Relaxed surfaces of HgCd2 (I4/mmm)

Miller indices refer to the conventional cell with roughly a = 4.0 Å, c = 8.6 Å. A slab's termination, or an adsorbate's site, needn't be the most stable one. Unless it was free, the lattice is the bulk crystal's, which may come from another functional.

A (110) slab (12 Cd and 6 Hg atoms), relaxed in r2SCAN+rVV10:
18
Lattice="5.1218 0 0 -2.1183 4.6632 0 0 0 28.2469" pbc="T T F"
Hg 0 0 7.204
Cd 2.704 1.557 7.232
Cd 0.299 3.106 7.232
Cd 3.92 0.774 10.017
Hg 1.502 2.332 10.043
Cd -0.917 3.889 10.017
Hg 0 0 12.764
Cd 2.709 1.554 12.761
Cd 0.294 3.109 12.761
Cd 3.914 0.778 15.486
Hg 1.502 2.332 15.483
Cd -0.911 3.885 15.486
Hg 0 0 18.204
Cd 2.703 1.558 18.23
Cd 0.3 3.105 18.23
Cd 3.919 0.774 21.015
Hg 1.502 2.332 21.043
Cd -0.916 3.889 21.015

A (111) slab (20 Cd and 10 Hg atoms), relaxed in r2SCAN+rVV10:
30
Lattice="5.5468 0 0 -2.7734 9.0474 0 0 0 27.1364" pbc="T T F"
Cd 4.09 2.641 7.616
Hg 1.439 3.709 7.572
Cd -0.874 5.421 8.192
Cd 1.995 6.618 8.497
Hg -0.557 8.149 8.854
Cd 5.076 0.379 9.258
Cd 2.261 1.76 9.863
Hg -0.33 3.131 10.505
Cd 2.549 4.551 10.628
Cd -0.181 5.902 11.278
Hg 2.621 7.336 11.525
Cd -0.113 8.668 12.015
Cd -0.101 0.985 12.516
Hg 2.695 2.371 12.89
Cd -0.015 3.727 13.511
Cd 2.788 5.168 13.626
Hg 0.078 6.524 14.246
Cd 2.874 7.91 14.62
Cd 2.886 0.227 15.121
Hg 0.152 1.56 15.612
Cd 2.954 2.993 15.859
Cd 0.224 4.345 16.508
Hg 3.103 5.764 16.631
Cd 0.513 7.136 17.274
Cd -2.303 8.516 17.878
Hg 3.331 0.746 18.282
Cd 0.779 2.277 18.64
Cd 3.648 3.475 18.945
Cd -1.316 6.254 19.52
Hg 1.334 5.186 19.565

A (211) slab (18 Cd and 9 Hg atoms), relaxed in r2SCAN+rVV10 with the first 11 atoms held:
27
Lattice="5.1218 0 0 0.6165 7.5246 0 0 0 29.2749" pbc="T T F"
Hg 0.616 5.48 11.772
Cd 3.034 6.928 12.346
Cd 4.823 0.843 12.917
Hg 2.118 2.29 13.491
Cd 4.536 3.738 14.065
Cd 1.819 5.178 14.636
Hg 4.237 6.625 15.21
Cd 0.916 0.548 15.784
Cd 3.321 1.988 16.355
Hg 0.616 3.436 16.929
Cd 3.034 4.883 17.503
Cd 2.083 1.726 7.446
Cd 4.61 2.979 7.86
Hg 1.909 4.55 8.342
Cd 4.39 5.841 8.937
Cd 1.684 7.318 9.349
Hg 3.56 1.132 10.106
Cd 0.878 2.599 10.71
Cd 3.303 4.037 11.213
Cd 5.459 6.321 18.054
Hg 2.159 0.236 18.55
Cd 4.582 1.709 19.177
Cd 1.941 3.035 19.914
Hg 4.369 4.502 20.394
Cd 1.733 5.838 20.861
Cd 4.182 7.359 21.434
Hg 0.987 1.132 21.902

A (100) slab (32 Cd and 16 Hg atoms), relaxed in r2SCAN+rVV10:
48
Lattice="7.8443 0 0 0 8.6118 0 0 0 30.0686" pbc="T T F"
Hg 0 0 7.511
Cd 0 2.872 7.501
Cd 0 5.74 7.501
Cd 2.076 1.438 9.178
Cd 5.768 1.438 9.178
Hg 2.079 4.306 9.176
Hg 5.766 4.306 9.176
Cd 2.076 7.174 9.178
Cd 5.768 7.174 9.178
Hg 3.922 0 11.111
Cd 0 2.866 11.137
Cd 3.922 2.876 11.141
Cd 0 5.746 11.137
Cd 3.922 5.736 11.141
Hg 0 0 11.171
Cd 1.983 1.436 13.068
Cd 5.861 1.436 13.068
Hg 1.951 4.306 13.077
Hg 5.893 4.306 13.077
Cd 1.983 7.176 13.068
Cd 5.861 7.176 13.068
Hg 0 0 14.995
Cd 0 2.87 15.025
Cd 3.922 2.87 15.044
Cd 0 5.742 15.025
Cd 3.922 5.742 15.044
Hg 3.922 0 15.074
Cd 1.939 1.436 17.001
Cd 5.905 1.436 17.001
Hg 1.971 4.306 16.992
Hg 5.874 4.306 16.992
Cd 1.939 7.176 17.001
Cd 5.905 7.176 17.001
Hg 3.922 0 18.898
Cd 0 2.876 18.927
Cd 3.922 2.866 18.931
Cd 0 5.736 18.927
Cd 3.922 5.746 18.931
Hg 0 0 18.958
Cd 1.846 1.438 20.891
Cd 5.998 1.438 20.891
Hg 1.843 4.306 20.893
Hg 6.001 4.306 20.893
Cd 1.846 7.174 20.891
Cd 5.998 7.174 20.891
Hg 3.922 0 22.558
Cd 3.922 2.872 22.568
Cd 3.922 5.74 22.568
